Relaxed structures: I41/amd HfSiO4(101) on P-4m2 Ga2AsP(112) [zincblende (110)]

3 cells of HfSiO4(101) on 2 of Ga2AsP(112), with [1-1-1] along [1-10]; the film is strained by +2.0% and −2.4% in the plane and −0.1% along its normal. The learned potential PET-MAD placed the film on the substrate, for up to three pairs of terminations. DFT then relaxed up to 6 Å on each side of the interface, with the rest of the substrate held and the rest of the film rigid, and the same atoms of each slab alone.

The strained slab of I41/amd HfSiO4(101) alone (30 Hf, 120 O and 30 Si atoms), relaxed in r2SCAN+rVV10:
180
Lattice="5.5327 0 0 0 15.6892 0 0 0 34.56" pbc="T T F"
O 2.882 0.327 6.948
O 1.038 5.557 6.949
O 4.727 10.787 6.949
O 4.335 2.397 6.955
O 2.491 7.627 6.955
O 0.647 12.856 6.955
Hf 5.205 4.152 7.176
Hf 3.361 9.382 7.176
Hf 1.517 14.612 7.176
O 1.346 2.966 7.455
O 5.035 8.196 7.455
O 3.191 13.426 7.455
Si 4.103 1.012 7.738
Si 2.259 6.242 7.738
Si 0.415 11.472 7.738
O 5.466 0.052 7.823
O 3.621 5.281 7.823
O 1.777 10.511 7.823
Si 1.276 3.02 9.026
Si 4.965 8.249 9.026
Si 3.12 13.479 9.026
O 5.454 3.984 9.187
O 3.609 9.213 9.187
O 1.765 14.443 9.187
O 3.937 1.126 9.4
O 2.093 6.355 9.4
O 0.248 11.585 9.4
O 1.162 1.637 9.848
O 2.549 3.581 9.84
O 4.851 6.866 9.848
O 0.705 8.811 9.84
O 3.007 12.096 9.847
O 4.394 14.041 9.84
Hf 3.891 5.088 10.155
Hf 2.047 10.318 10.155
Hf 0.202 15.548 10.155
Hf 2.926 1.847 11.182
Hf 1.082 7.077 11.182
Hf 4.77 12.307 11.182
O 1.986 0.049 11.543
O 4.317 3.321 11.548
O 0.142 5.278 11.543
O 2.472 8.551 11.548
O 3.831 10.508 11.543
O 0.628 13.781 11.548
O 4.72 0.575 11.799
O 2.875 5.804 11.799
O 1.031 11.034 11.799
O 1.437 2.949 12.31
Si 0.094 3.862 12.332
O 5.125 8.179 12.31
Si 3.783 9.092 12.332
O 3.281 13.408 12.31
Si 1.938 14.322 12.332
Si 4.577 0.687 13.412
O 3.232 1.597 13.434
Si 2.732 5.917 13.412
O 1.388 6.827 13.434
Si 0.888 11.147 13.412
O 5.076 12.057 13.434
O 5.457 3.98 13.935
O 3.613 9.209 13.935
O 1.768 14.439 13.935
O 0.35 1.219 14.213
O 2.651 4.53 14.244
O 4.039 6.449 14.213
O 0.807 9.76 14.244
O 2.195 11.679 14.213
O 4.496 14.99 14.244
Hf 1.755 2.69 14.537
Hf 5.443 7.92 14.537
Hf 3.599 13.149 14.537
Hf 4.412 4.721 15.616
Hf 2.568 9.951 15.616
Hf 0.724 15.18 15.616
O 2.124 0.964 15.941
O 3.515 2.881 15.905
O 0.28 6.194 15.941
O 1.671 8.11 15.905
O 3.968 11.424 15.941
O 5.359 13.34 15.905
O 0.711 3.435 16.217
O 4.4 8.665 16.217
O 2.555 13.895 16.217
O 4.775 0.582 16.717
Si 3.433 1.495 16.739
O 2.931 5.811 16.717
Si 1.589 6.725 16.739
O 1.087 11.041 16.717
Si 5.277 11.955 16.739
Si 0.539 3.55 17.819
O 4.727 4.46 17.841
Si 4.227 8.78 17.819
O 2.882 9.69 17.841
Si 2.383 14.009 17.819
O 1.038 14.919 17.841
O 3.263 1.613 18.342
O 1.419 6.842 18.342
O 5.107 12.072 18.342
O 1.845 4.082 18.62
O 0.001 9.312 18.62
O 3.689 14.541 18.62
O 0.458 2.163 18.651
O 4.146 7.393 18.651
O 2.302 12.623 18.651
Hf 5.094 0.323 18.944
Hf 3.25 5.552 18.944
Hf 1.405 10.782 18.944
Hf 2.218 2.354 20.023
Hf 0.374 7.583 20.023
Hf 4.063 12.813 20.023
O 1.321 0.513 20.313
O 3.619 3.827 20.348
O 5.01 5.743 20.313
O 1.774 9.057 20.348
O 3.166 10.973 20.313
O 5.463 14.287 20.348
O 4.05 1.068 20.624
O 2.206 6.298 20.624
O 0.362 11.527 20.624
O 0.737 3.444 21.124
Si 4.928 4.358 21.147
O 4.426 8.674 21.124
Si 3.083 9.588 21.147
O 2.582 13.904 21.124
Si 1.239 14.817 21.147
Si 3.878 1.183 22.227
O 2.533 2.093 22.249
Si 2.034 6.412 22.227
O 0.689 7.322 22.249
Si 0.189 11.642 22.227
O 4.377 12.552 22.249
O 4.758 4.475 22.749
O 2.914 9.705 22.749
O 1.069 14.935 22.749
O 5.184 1.723 23.01
O 1.977 4.998 23.012
O 3.34 6.953 23.01
O 0.133 10.227 23.012
O 1.496 12.183 23.01
O 3.821 15.457 23.012
Hf 1.036 3.201 23.38
Hf 4.725 8.431 23.38
Hf 2.88 13.661 23.38
Hf 3.765 5.186 24.409
Hf 1.921 10.416 24.409
Hf 0.077 15.646 24.409
O 1.406 1.473 24.726
O 2.791 3.415 24.718
O 5.095 6.703 24.726
O 0.947 8.644 24.718
O 3.25 11.933 24.726
O 4.635 13.874 24.718
O 0.017 3.931 25.149
O 3.705 9.16 25.149
O 1.861 14.39 25.149
O 4.037 1.067 25.367
O 2.192 6.297 25.367
O 0.348 11.527 25.367
Si 2.683 2.031 25.538
Si 0.838 7.261 25.538
Si 4.527 12.49 25.538
O 4.031 4.995 26.738
O 2.187 10.225 26.738
O 0.343 15.454 26.738
Si 5.395 4.034 26.819
Si 3.551 9.264 26.819
Si 1.706 14.494 26.819
O 2.613 2.083 27.109
O 0.769 7.312 27.109
O 4.457 12.542 27.109
Hf 4.288 0.897 27.375
Hf 2.443 6.127 27.375
Hf 0.599 11.356 27.375
O 5.166 2.647 27.589
O 1.086 4.716 27.6
O 3.321 7.877 27.589
O 4.774 9.946 27.6
O 1.477 13.106 27.589
O 2.93 15.175 27.6
